Relaxed point defects in HgCdTeS (R3m)

Each is one defect in a periodic cell, named by the atoms that it adds and removes. Nearby atoms may have rearranged, and its site needn't be the most stable one. Unless it was free, the lattice is the bulk crystal's, which may come from another functional.

One interstitial O atom (Cd12Hg12OS12Te12, charge -2), loosely relaxed in r2SCAN+rVV10:
49
Lattice="-8.7535 2.5269 -7.1701 -2.1884 -8.8442 -7.1701 -10.9419 1.2635 7.1701" pbc="T T T"
S -10.979 -6.338 -11.772
Cd -10.841 -3.84 -11.171
Te -4.401 -7.589 -8.323
Te -6.624 -3.827 -8.277
Te -11.004 -3.708 -8.325
Te -8.776 -0.004 -8.326
Te -15.334 -3.881 -8.23
Hg -8.915 -5.148 -7.261
Hg -17.545 -5.092 -7.102
Hg -13.119 -5.042 -7.087
Hg -10.889 -1.265 -6.971
S -4.146 -5.169 -4.76
S -6.551 -1.005 -4.766
S -9.015 -5.204 -4.739
S -15.241 -1.218 -4.723
S -17.477 -4.975 -4.555
S -19.613 -1.276 -4.559
S -13.213 -5.044 -4.539
S -10.807 -1.313 -4.473
S -13.102 2.667 -4.472
Cd -15.374 -6.409 -3.988
Cd -11.082 -6.396 -3.959
Cd -13.093 -2.461 -4.011
Cd -15.24 1.265 -4.013
Cd -6.558 1.375 -4.002
Cd -6.574 -5.877 -3.905
Cd -8.379 -2.754 -3.908
Cd -4.77 -2.751 -3.879
Cd -17.353 -2.436 -3.94
Cd -10.999 1.227 -3.947
O -6.58 -3.797 -3.331
Te -13.095 -2.479 -1.171
Te -6.528 1.169 -1.157
Te -15.266 1.266 -1.173
Te -10.953 -6.325 -1.1
Te -8.833 -2.494 -1.061
Te -10.907 1.282 -1.088
Te -4.218 -2.439 -1.049
Hg -6.515 -3.766 -0.347
Hg -15.294 -3.772 -0.09
Hg -17.489 0.01 -0.097
Hg -0.039 -0.014 0.003
Hg -10.983 -3.805 0.061
Hg -13.116 0.011 0.076
Hg -8.742 0.006 0.086
Hg -4.358 0.042 0.2
S -13.25 -0.068 2.592
S -8.786 -0.074 2.633
Cd -11.049 -1.266 3.18

One interstitial O atom (Cd12Hg12OS12Te12, charge +2), relaxed in r2SCAN+rVV10:
49
Lattice="-8.7535 2.5269 -7.1701 -2.1884 -8.8442 -7.1701 -10.9419 1.2635 7.1701" pbc="T T T"
S -10.958 -6.325 -11.822
Cd -11.025 -3.8 -11.29
Te -11.108 -3.663 -8.397
Te -15.278 -3.329 -8.405
Te -4.296 -7.557 -8.33
Te -6.656 -3.865 -8.333
Te -8.704 0.079 -8.332
Hg -8.974 -5.211 -7.49
Hg -17.206 -4.892 -7.194
Hg -10.765 -1.21 -7.082
Hg -12.814 -5.284 -7.007
Hg -14.612 -0.864 -6.621
S -8.863 -5.122 -4.849
S -17.563 -5.106 -4.654
S -4.469 -5.095 -4.699
S -19.76 -1.284 -4.654
S -6.646 -1.326 -4.719
S -13.203 -5.1 -4.564
S -10.985 -1.282 -4.572
S -13.17 2.49 -4.579
S -15.378 -1.3 -4.378
Cd -6.687 -6.324 -4.143
Cd -8.809 -2.634 -4.147
Cd -4.511 -2.602 -4.112
Cd -6.62 1.189 -4.123
Cd -15.434 -6.389 -3.976
Cd -17.661 -2.62 -3.983
Cd -10.922 1.274 -4.028
Cd -10.954 -6.326 -3.878
Cd -13.128 -2.588 -3.869
Cd -15.373 1.294 -3.873
O -7.936 -4.585 -1.888
Te -8.312 -2.721 -1.238
Te -4.168 -2.413 -1.239
Te -6.557 1.011 -1.23
Te -11.109 1.191 -1.168
Te -10.76 -6.198 -1.091
Te -13.008 -2.589 -1.067
Te -15.341 1.401 -1.073
Hg -12.971 -7.475 -0.052
Hg -15.333 -3.744 -0.09
Hg -17.511 -0.061 -0.12
Hg -10.634 -3.589 -0.024
Hg -13.368 -0.116 0.043
Hg -4.242 0.119 0.081
Hg -8.832 0.39 0.16
S -13.229 -0.054 2.576
S -8.833 -0.039 2.605
Cd -11.063 -1.326 3.191

One interstitial O atom (Cd23Hg23OS23Te23), relaxed in r2SCAN+rVV10:
93
Lattice="0 2.5269 14.3403 13.1303 -2.5269 7.1701 10.9419 11.3712 0" pbc="T T T"
S 6.527 3.821 2.415
S 10.925 11.385 2.536
S 4.372 0.036 2.568
S 8.747 7.586 2.572
Cd 4.4 2.563 3.237
Cd 8.686 2.589 3.159
Cd 6.567 6.294 3.204
Cd 10.948 6.33 3.195
Cd 13.117 10.144 3.202
Te 10.981 -1.187 6.043
Te 8.836 2.54 6.004
Te 13.357 2.53 6.019
Te 6.598 6.309 6.031
Te 10.995 6.321 6.031
Te 15.388 6.288 6.017
Te 8.785 10.123 6.02
Te 17.532 10.117 6.047
Te 13.172 10.181 6.029
Te 4.462 2.53 6.069
Hg 11.122 1.382 7.124
Hg 15.32 8.814 7.116
Hg 10.997 8.865 7.115
Hg 19.757 8.87 7.142
Hg 2.239 1.339 7.199
Hg 6.681 1.267 7.186
Hg 13.179 5.046 7.169
Hg 4.396 5.062 7.168
Hg 8.79 5.06 7.155
Hg 17.56 5.322 7.436
Hg 15.297 1.1 7.476
S 6.575 1.275 9.733
S 10.944 1.291 9.696
S 4.402 5.07 9.725
S 8.769 5.064 9.714
S 13.136 5.075 9.722
S 10.941 8.877 9.674
S 15.319 8.874 9.689
S 19.705 8.872 9.705
S 2.187 1.301 9.753
S 15.243 1.239 9.995
S 17.499 5.137 9.962
Cd 8.773 0.022 10.344
Cd 2.199 3.844 10.332
Cd 6.587 3.809 10.346
Cd 8.782 7.588 10.339
Cd 13.129 7.619 10.307
Cd 10.956 3.804 10.363
Cd 15.295 3.818 10.44
Cd 21.877 7.596 10.357
Cd 10.934 11.387 10.378
Cd 15.322 11.389 10.352
Cd 13.037 -0.035 10.487
Cd 17.51 7.692 10.451
Te 13.064 7.653 13.133
Te 8.806 0.002 13.185
Te 6.584 3.69 13.165
Te 2.23 3.836 13.188
Te 10.969 3.818 13.195
Te 8.857 7.651 13.165
Te 10.984 11.395 13.214
Te 15.337 11.387 13.194
Te 13.113 0.002 13.301
Te 15.335 3.818 13.252
Te 17.551 7.656 13.257
Hg 6.677 6.257 14.048
Hg 15.267 6.414 14.186
Hg 8.815 2.51 14.344
Hg 19.732 6.308 14.298
Hg 4.355 2.522 14.373
Hg 13.146 2.559 14.359
Hg 10.975 6.307 14.387
Hg 13.174 10.126 14.387
Hg 21.869 10.075 14.423
Hg 8.789 10.16 14.37
Hg 17.541 10.192 14.374
S 15.258 6.378 16.729
S 13.123 2.549 16.911
S 8.75 2.567 16.888
S 10.937 6.328 16.916
S 19.713 6.31 16.87
S 13.133 10.136 16.917
S 17.501 10.146 16.918
S 21.851 10.113 16.96
Cd 17.482 5.099 17.346
Cd 13.177 5.09 17.52
Cd 15.333 8.82 17.51
Cd 19.653 8.817 17.529
Cd 6.571 1.309 17.559
Cd 10.927 1.29 17.555
O 16.734 5.487 19.303
Te 19.716 8.846 20.379
Te 17.453 5.165 21.031
Hg 13.164 0.037 21.482

One interstitial O atom (Cd23Hg23OS23Te23, charge +1, atomic moments summing to 0.7 μB), relaxed in r2SCAN+rVV10:
93
Lattice="0 2.5269 14.3403 13.1303 -2.5269 7.1701 10.9419 11.3712 0" pbc="T T T"
S 6.53 3.811 2.408
S 10.922 11.375 2.521
S 4.369 0.021 2.575
S 8.746 7.578 2.57
Cd 4.405 2.553 3.22
Cd 8.68 2.581 3.168
Cd 6.562 6.284 3.186
Cd 10.94 6.32 3.2
Cd 13.105 10.136 3.198
Te 10.974 -1.187 6.035
Te 8.832 2.538 6.001
Te 13.33 2.539 6.017
Te 6.599 6.306 6.024
Te 10.99 6.313 6.033
Te 15.376 6.284 6.016
Te 8.777 10.129 6.011
Te 17.531 10.118 6.039
Te 13.169 10.177 6.025
Te 4.466 2.526 6.056
Hg 11.11 1.384 7.119
Hg 15.324 8.819 7.106
Hg 10.993 8.869 7.102
Hg 19.752 8.884 7.139
Hg 2.246 1.34 7.196
Hg 6.683 1.269 7.188
Hg 4.405 5.061 7.172
Hg 8.79 5.052 7.163
Hg 13.172 5.05 7.173
Hg 17.568 5.316 7.4
Hg 15.255 1.114 7.483
S 2.18 1.294 9.749
S 6.567 1.259 9.726
S 10.934 1.282 9.684
S 4.389 5.058 9.721
S 8.759 5.06 9.713
S 13.127 5.067 9.718
S 10.936 8.872 9.659
S 15.309 8.864 9.676
S 19.701 8.861 9.691
S 17.498 5.117 9.92
S 15.245 1.228 9.989
Cd 8.765 0.008 10.33
Cd 2.185 3.833 10.325
Cd 6.575 3.796 10.334
Cd 10.944 3.795 10.35
Cd 8.773 7.588 10.324
Cd 13.12 7.611 10.292
Cd 21.874 7.589 10.342
Cd 15.311 11.374 10.34
Cd 15.292 3.805 10.426
Cd 17.503 7.671 10.418
Cd 10.93 11.373 10.372
Cd 13.027 -0.048 10.477
Te 13.035 7.651 13.13
Te 8.811 0.009 13.189
Te 6.572 3.707 13.171
Te 2.246 3.842 13.187
Te 10.962 3.819 13.194
Te 8.857 7.66 13.161
Te 17.535 7.665 13.236
Te 10.984 11.411 13.212
Te 15.324 11.375 13.193
Te 13.105 -0.012 13.299
Te 15.339 3.827 13.253
Hg 6.688 6.279 14.048
Hg 15.252 6.442 14.182
Hg 19.718 6.319 14.295
Hg 4.36 2.508 14.387
Hg 8.805 2.529 14.356
Hg 13.146 2.554 14.352
Hg 10.962 6.301 14.417
Hg 13.162 10.122 14.398
Hg 21.866 10.073 14.45
Hg 8.796 10.178 14.376
Hg 17.543 10.205 14.384
S 15.248 6.371 16.729
S 13.113 2.545 16.909
S 8.744 2.564 16.899
S 10.93 6.318 16.937
S 19.704 6.312 16.867
S 13.126 10.124 16.927
S 17.491 10.138 16.926
S 21.845 10.109 16.977
Cd 17.474 5.093 17.314
Cd 13.178 5.076 17.523
Cd 15.321 8.812 17.512
Cd 19.643 8.816 17.535
Cd 6.569 1.302 17.559
Cd 10.92 1.289 17.555
O 16.718 5.426 19.282
Te 19.726 8.859 20.38
Te 17.44 5.15 21.013
Hg 13.169 0.062 21.469
